Relaxed structures from a DFT study of RhH(PF3)3 adsorbed on Rh(111)

They can include metastable forms and reference structures, such as a clean host or a free molecule. Learned potentials proposed many of the starting structures, and made any amorphous part.

A slab (F9HP3Rh101), relaxed in rev-vdW-DF2 with the first 50 atoms held:
114
Lattice="13.4753 0 0 -6.7377 11.67 0 0 0 25" pbc="T T F"
Rh 0 1.556 6
Rh 2.695 1.556 6
Rh 5.39 1.556 6
Rh 8.085 1.556 6
Rh 10.78 1.556 6
Rh -1.347 3.89 6
Rh 1.348 3.89 6
Rh 4.043 3.89 6
Rh 6.738 3.89 6
Rh 9.433 3.89 6
Rh -2.695 6.224 6
Rh 0 6.224 6
Rh 2.695 6.224 6
Rh 5.39 6.224 6
Rh 8.085 6.224 6
Rh -4.043 8.558 6
Rh -1.347 8.558 6
Rh 1.348 8.558 6
Rh 4.043 8.558 6
Rh 6.738 8.558 6
Rh -5.39 10.892 6
Rh -2.695 10.892 6
Rh 0 10.892 6
Rh 2.695 10.892 6
Rh 5.39 10.892 6
Rh 1.348 0.778 8.2
Rh 4.043 0.778 8.2
Rh 6.738 0.778 8.2
Rh 9.433 0.778 8.2
Rh 12.128 0.778 8.2
Rh 0 3.112 8.2
Rh 2.695 3.112 8.2
Rh 5.39 3.112 8.2
Rh 8.085 3.112 8.2
Rh 10.78 3.112 8.2
Rh -1.347 5.446 8.2
Rh 1.348 5.446 8.2
Rh 4.043 5.446 8.2
Rh 6.738 5.446 8.2
Rh 9.433 5.446 8.2
Rh -2.695 7.78 8.2
Rh 0 7.78 8.2
Rh 2.695 7.78 8.2
Rh 5.39 7.78 8.2
Rh 8.085 7.78 8.2
Rh -4.043 10.114 8.2
Rh -1.347 10.114 8.2
Rh 1.348 10.114 8.2
Rh 4.043 10.114 8.2
Rh 6.738 10.114 8.2
Rh 0 -0.001 10.358
Rh 2.696 -0.001 10.358
Rh 5.392 0.005 10.361
Rh 8.086 0.013 10.366
Rh 10.779 0.004 10.361
Rh 1.347 2.334 10.359
Rh 4.045 2.337 10.36
Rh 6.742 2.345 10.377
Rh 9.426 2.341 10.376
Rh 12.125 2.336 10.36
Rh -2.696 4.676 10.353
Rh 0 4.669 10.356
Rh 2.696 4.669 10.359
Rh 5.393 4.677 10.353
Rh 8.084 4.667 10.373
Rh -1.355 7 10.361
Rh 1.347 7.005 10.357
Rh 4.048 7.001 10.36
Rh 6.753 6.992 10.38
Rh 9.417 6.991 10.384
Rh -2.701 9.33 10.364
Rh -0.001 9.341 10.359
Rh 2.694 9.341 10.358
Rh 5.393 9.331 10.361
Rh 8.085 9.331 10.362
Rh 5.377 1.543 12.538
Rh 10.806 1.536 12.536
Rh 0.008 1.553 12.527
Rh 2.693 1.552 12.527
Rh -1.324 3.891 12.524
Rh 1.352 3.889 12.528
Rh 4.033 3.889 12.527
Rh 6.674 3.889 12.545
Rh 9.507 3.893 12.535
Rh -2.671 6.23 12.525
Rh 0.008 6.227 12.529
Rh 2.69 6.226 12.528
Rh 5.368 6.228 12.518
Rh -4.036 8.565 12.533
Rh -1.339 8.563 12.528
Rh 1.348 8.556 12.527
Rh 4.036 8.561 12.526
Rh 6.736 8.569 12.524
Rh -5.386 10.896 12.527
Rh -2.694 10.89 12.53
Rh 0.001 10.892 12.532
Rh 2.7 10.884 12.53
Rh 5.393 10.89 12.528
Rh 8.075 1.537 12.588
Rh 8.078 6.227 12.743
H 8.844 2.654 13.75
Rh 8.092 4.215 14.723
P 7.962 6.48 15.145
F 6.623 7.351 15.241
F -4.373 7.609 15.239
F 5.793 2.109 15.751
F 4.991 4.36 15.844
P 6.357 3.573 15.924
F 10.586 2.509 15.968
P 9.775 3.85 16.124
F -2.486 4.855 16.154
F 8 6.32 16.763
F 6.498 3.559 17.492
F 9.51 3.772 17.671

A slab (F9HP3Rh101), relaxed in rev-vdW-DF2 with the first 50 atoms held:
114
Lattice="13.4753 0 0 -6.7377 11.67 0 0 0 25" pbc="T T F"
Rh 0 1.556 6
Rh 2.695 1.556 6
Rh 5.39 1.556 6
Rh 8.085 1.556 6
Rh 10.78 1.556 6
Rh -1.347 3.89 6
Rh 1.348 3.89 6
Rh 4.043 3.89 6
Rh 6.738 3.89 6
Rh 9.433 3.89 6
Rh -2.695 6.224 6
Rh 0 6.224 6
Rh 2.695 6.224 6
Rh 5.39 6.224 6
Rh 8.085 6.224 6
Rh -4.043 8.558 6
Rh -1.347 8.558 6
Rh 1.348 8.558 6
Rh 4.043 8.558 6
Rh 6.738 8.558 6
Rh -5.39 10.892 6
Rh -2.695 10.892 6
Rh 0 10.892 6
Rh 2.695 10.892 6
Rh 5.39 10.892 6
Rh 1.348 0.778 8.2
Rh 4.043 0.778 8.2
Rh 6.738 0.778 8.2
Rh 9.433 0.778 8.2
Rh 12.128 0.778 8.2
Rh 0 3.112 8.2
Rh 2.695 3.112 8.2
Rh 5.39 3.112 8.2
Rh 8.085 3.112 8.2
Rh 10.78 3.112 8.2
Rh -1.347 5.446 8.2
Rh 1.348 5.446 8.2
Rh 4.043 5.446 8.2
Rh 6.738 5.446 8.2
Rh 9.433 5.446 8.2
Rh -2.695 7.78 8.2
Rh 0 7.78 8.2
Rh 2.695 7.78 8.2
Rh 5.39 7.78 8.2
Rh 8.085 7.78 8.2
Rh -4.043 10.114 8.2
Rh -1.347 10.114 8.2
Rh 1.348 10.114 8.2
Rh 4.043 10.114 8.2
Rh 6.738 10.114 8.2
Rh 2.698 -0.001 10.355
Rh -1.347 2.333 10.358
Rh 1.35 2.334 10.357
Rh 4.046 2.341 10.361
Rh 6.736 2.341 10.365
Rh 9.432 2.333 10.358
Rh -2.696 4.668 10.357
Rh 0.003 4.67 10.36
Rh 2.701 4.665 10.354
Rh 5.388 4.686 10.384
Rh 8.081 4.67 10.362
Rh -1.344 7.001 10.361
Rh 1.356 7.004 10.377
Rh 4.043 7.002 10.372
Rh 6.721 6.994 10.382
Rh 9.427 7.001 10.361
Rh -2.691 9.335 10.358
Rh 0.01 9.329 10.369
Rh 2.702 9.327 10.377
Rh 5.397 9.33 10.354
Rh 8.081 9.331 10.359
Rh -6.737 11.667 10.358
Rh -1.343 11.668 10.359
Rh 1.351 11.665 10.362
Rh 4.044 11.666 10.36
Rh 2.696 1.547 12.529
Rh 5.393 1.546 12.529
Rh 0.001 1.552 12.527
Rh 8.089 1.556 12.53
Rh 10.783 1.561 12.528
Rh -1.35 3.884 12.528
Rh 1.339 3.867 12.526
Rh 4.036 3.867 12.525
Rh 6.744 3.882 12.529
Rh 9.44 3.885 12.526
Rh -2.695 6.222 12.529
Rh -0.027 6.209 12.538
Rh 2.66 6.158 12.535
Rh 8.099 6.222 12.522
Rh -4.032 8.562 12.527
Rh -1.352 8.555 12.53
Rh 4.079 8.613 12.543
Rh 6.758 8.578 12.52
Rh -5.38 10.897 12.528
Rh -2.692 10.892 12.526
Rh 0.004 10.891 12.531
Rh 2.698 10.907 12.538
Rh 5.401 10.903 12.529
Rh 1.342 8.575 12.588
Rh 5.4 6.228 12.739
H 1.937 7.367 13.761
Rh 3.654 7.218 14.722
P 5.68 6.189 15.139
F 6.099 4.638 15.223
F 7.1 6.92 15.244
F 5.34 9.827 15.839
F 2.989 10.262 15.755
P 3.974 9.04 15.923
F 0.929 5.917 15.967
P 2.496 5.946 16.124
F 2.757 4.392 16.155
F 5.518 6.22 16.757
F 3.897 8.924 17.492
F 2.56 6.216 17.671

A slab (F9HP3Rh101), relaxed in rev-vdW-DF2 with the first 50 atoms held:
114
Lattice="13.4753 0 0 -6.7377 11.67 0 0 0 25" pbc="T T F"
Rh 0 1.556 6
Rh 2.695 1.556 6
Rh 5.39 1.556 6
Rh 8.085 1.556 6
Rh 10.78 1.556 6
Rh -1.347 3.89 6
Rh 1.348 3.89 6
Rh 4.043 3.89 6
Rh 6.738 3.89 6
Rh 9.433 3.89 6
Rh -2.695 6.224 6
Rh 0 6.224 6
Rh 2.695 6.224 6
Rh 5.39 6.224 6
Rh 8.085 6.224 6
Rh -4.043 8.558 6
Rh -1.347 8.558 6
Rh 1.348 8.558 6
Rh 4.043 8.558 6
Rh 6.738 8.558 6
Rh -5.39 10.892 6
Rh -2.695 10.892 6
Rh 0 10.892 6
Rh 2.695 10.892 6
Rh 5.39 10.892 6
Rh 1.348 0.778 8.2
Rh 4.043 0.778 8.2
Rh 6.738 0.778 8.2
Rh 9.433 0.778 8.2
Rh 12.128 0.778 8.2
Rh 0 3.112 8.2
Rh 2.695 3.112 8.2
Rh 5.39 3.112 8.2
Rh 8.085 3.112 8.2
Rh 10.78 3.112 8.2
Rh -1.347 5.446 8.2
Rh 1.348 5.446 8.2
Rh 4.043 5.446 8.2
Rh 6.738 5.446 8.2
Rh 9.433 5.446 8.2
Rh -2.695 7.78 8.2
Rh 0 7.78 8.2
Rh 2.695 7.78 8.2
Rh 5.39 7.78 8.2
Rh 8.085 7.78 8.2
Rh -4.043 10.114 8.2
Rh -1.347 10.114 8.2
Rh 1.348 10.114 8.2
Rh 4.043 10.114 8.2
Rh 6.738 10.114 8.2
Rh 0.002 0.004 10.374
Rh 2.691 0.003 10.374
Rh 5.387 0.001 10.359
Rh 8.085 0.001 10.36
Rh 10.783 0.001 10.36
Rh -1.341 2.333 10.371
Rh 1.349 2.334 10.372
Rh 4.037 2.333 10.367
Rh 6.736 2.333 10.361
Rh 9.436 2.333 10.362
Rh -2.689 4.665 10.361
Rh 0.004 4.662 10.372
Rh 2.692 4.662 10.374
Rh 5.382 4.664 10.36
Rh 8.085 4.668 10.357
Rh -4.043 7.002 10.357
Rh -1.346 7 10.361
Rh 1.347 7 10.357
Rh 4.039 6.999 10.361
Rh 6.737 7.002 10.357
Rh -5.39 9.341 10.353
Rh -2.696 9.339 10.36
Rh -0.001 9.336 10.359
Rh 2.696 9.336 10.358
Rh 5.391 9.339 10.36
Rh 5.402 1.552 12.53
Rh 8.088 1.555 12.531
Rh 10.773 1.55 12.53
Rh -1.361 3.904 12.526
Rh 4.061 3.899 12.53
Rh 6.746 3.891 12.528
Rh 9.428 3.891 12.527
Rh -2.698 6.229 12.527
Rh 0.001 6.232 12.529
Rh 2.7 6.236 12.53
Rh 5.399 6.23 12.526
Rh 8.087 6.222 12.527
Rh -4.037 8.552 12.527
Rh -1.343 8.557 12.53
Rh 1.349 8.561 12.527
Rh 4.043 8.556 12.531
Rh 6.737 8.552 12.527
Rh -5.389 10.843 12.544
Rh -2.677 10.882 12.532
Rh 0.006 10.889 12.528
Rh 2.693 10.889 12.529
Rh 5.376 10.879 12.534
Rh -0.034 1.563 12.596
Rh 2.744 1.56 12.582
Rh 1.347 3.921 12.588
H 1.303 0.763 13.564
Rh 1.398 2.407 14.786
F -1.466 4.014 15.491
F 4.139 4.225 15.478
F 2.133 5.54 15.627
P 2.583 4.028 15.702
F 11.797 1.642 15.783
P -0.555 2.75 15.779
F -5.185 10.966 15.942
F 3.665 0.401 16.081
P 2.13 0.755 16.094
F -0.466 2.942 17.346
F 2.642 3.935 17.28
F 1.953 0.903 17.652

A slab (F9HP3Rh101), relaxed in rev-vdW-DF2 with the first 50 atoms held:
114
Lattice="13.4753 0 0 -6.7377 11.67 0 0 0 25" pbc="T T F"
Rh 0 1.556 6
Rh 2.695 1.556 6
Rh 5.39 1.556 6
Rh 8.085 1.556 6
Rh 10.78 1.556 6
Rh -1.347 3.89 6
Rh 1.348 3.89 6
Rh 4.043 3.89 6
Rh 6.738 3.89 6
Rh 9.433 3.89 6
Rh -2.695 6.224 6
Rh 0 6.224 6
Rh 2.695 6.224 6
Rh 5.39 6.224 6
Rh 8.085 6.224 6
Rh -4.043 8.558 6
Rh -1.347 8.558 6
Rh 1.348 8.558 6
Rh 4.043 8.558 6
Rh 6.738 8.558 6
Rh -5.39 10.892 6
Rh -2.695 10.892 6
Rh 0 10.892 6
Rh 2.695 10.892 6
Rh 5.39 10.892 6
Rh 1.348 0.778 8.2
Rh 4.043 0.778 8.2
Rh 6.738 0.778 8.2
Rh 9.433 0.778 8.2
Rh 12.128 0.778 8.2
Rh 0 3.112 8.2
Rh 2.695 3.112 8.2
Rh 5.39 3.112 8.2
Rh 8.085 3.112 8.2
Rh 10.78 3.112 8.2
Rh -1.347 5.446 8.2
Rh 1.348 5.446 8.2
Rh 4.043 5.446 8.2
Rh 6.738 5.446 8.2
Rh 9.433 5.446 8.2
Rh -2.695 7.78 8.2
Rh 0 7.78 8.2
Rh 2.695 7.78 8.2
Rh 5.39 7.78 8.2
Rh 8.085 7.78 8.2
Rh -4.043 10.114 8.2
Rh -1.347 10.114 8.2
Rh 1.348 10.114 8.2
Rh 4.043 10.114 8.2
Rh 6.738 10.114 8.2
Rh 8.088 -0.001 10.355
Rh -1.349 2.34 10.364
Rh 1.347 2.333 10.358
Rh 4.043 2.333 10.358
Rh 6.74 2.334 10.357
Rh 9.436 2.341 10.361
Rh -2.697 4.686 10.385
Rh -0.004 4.671 10.363
Rh 2.694 4.668 10.357
Rh 5.393 4.67 10.36
Rh 8.092 4.665 10.354
Rh -4.042 7.002 10.372
Rh -1.363 6.995 10.381
Rh 1.342 7.001 10.361
Rh 4.046 7.001 10.361
Rh 6.746 7.004 10.377
Rh -5.383 9.327 10.378
Rh -2.689 9.33 10.353
Rh -0.004 9.331 10.359
Rh 2.699 9.335 10.358
Rh 5.4 9.329 10.369
Rh -6.734 11.665 10.362
Rh -4.041 11.666 10.361
Rh -1.347 11.667 10.358
Rh 4.047 11.668 10.359
Rh 8.087 1.547 12.529
Rh 10.783 1.546 12.529
Rh 0.003 1.556 12.53
Rh 2.698 1.561 12.528
Rh 5.391 1.552 12.527
Rh -1.341 3.881 12.528
Rh 1.354 3.884 12.526
Rh 4.04 3.883 12.528
Rh 6.729 3.867 12.527
Rh 9.427 3.866 12.525
Rh 0.014 6.221 12.524
Rh 2.696 6.222 12.529
Rh 5.364 6.209 12.537
Rh 8.051 6.159 12.536
Rh -4.006 8.614 12.543
Rh -1.327 8.578 12.52
Rh 1.358 8.562 12.527
Rh 4.038 8.555 12.53
Rh -5.387 10.907 12.538
Rh -2.684 10.903 12.529
Rh 0.01 10.897 12.528
Rh 2.698 10.892 12.526
Rh 5.395 10.891 12.531
Rh 6.732 8.574 12.588
Rh -2.684 6.226 12.736
H 7.341 7.379 13.766
Rh 9.052 7.215 14.723
P -2.407 6.175 15.142
F -0.929 6.799 15.204
F -2.108 4.604 15.261
F -5.091 10.261 15.753
P -4.111 9.036 15.93
F -2.742 9.818 15.859
F 6.318 5.948 15.974
F 8.115 4.382 16.117
P 7.887 5.942 16.115
F -2.525 6.284 16.76
F -4.205 8.919 17.497
F 7.973 6.184 17.665
